Relaxed crystal structures

Zr5Zn4 (P63/mcm), relaxed in r2SCAN:
{"group": "P6_3/mcm", "cell": {"a": 8.31, "c": 5.761}, "sites": [["Zr", "4d", "1/3", "2/3", 0], ["Zr", "6g", 0.2989, 0, 0.25], ["Zn", "2b", 0, 0, 0], ["Zn", "6g", 0.637, 0, 0.25]]}

Zr5Zn4 (I4/mmm), relaxed in r2SCAN:
{"group": "I4/mmm", "cell": {"a": 3.318, "c": 31.123}, "sites": [["Zr", "2a", 0, 0, 0], ["Zr", "4e", 0, 0, 0.1075], ["Zr", "4e", 0, 0, 0.2167], ["Zn", "4e", 0, 0, 0.4465], ["Zn", "4e", 0, 0, 0.3392]]}

Zr6MoZn5 (Cmmm), relaxed in r2SCAN:
{"group": "Cmmm", "cell": {"a": 4.721, "b": 14.102, "c": 6.656}, "sites": [["Zr", "4k", 0, 0, 0.2499], ["Zr", "8n", 0, 0.3346, 0.2478], ["Mo", "2b", 0.5, 0, 0], ["Zn", "2c", 0.5, 0, 0.5], ["Zn", "4i", 0, 0.1638, 0], ["Zn", "4j", 0, 0.1685, 0.5]]}

Zr2Zn (I4/mmm), relaxed in r2SCAN:
{"group": "I4/mmm", "cell": {"a": 3.289, "c": 11.32}, "sites": [["Zr", "4e", 0, 0, 0.3439], ["Zn", "2a", 0, 0, 0]]}

Zr2Zn (I4/mmm), relaxed in PBEsol:
{"group": "I4/mmm", "cell": {"a": 3.252, "c": 11.163}, "sites": [["Zr", "4e", 0, 0, 0.344], ["Zn", "2a", 0, 0, 0]]}
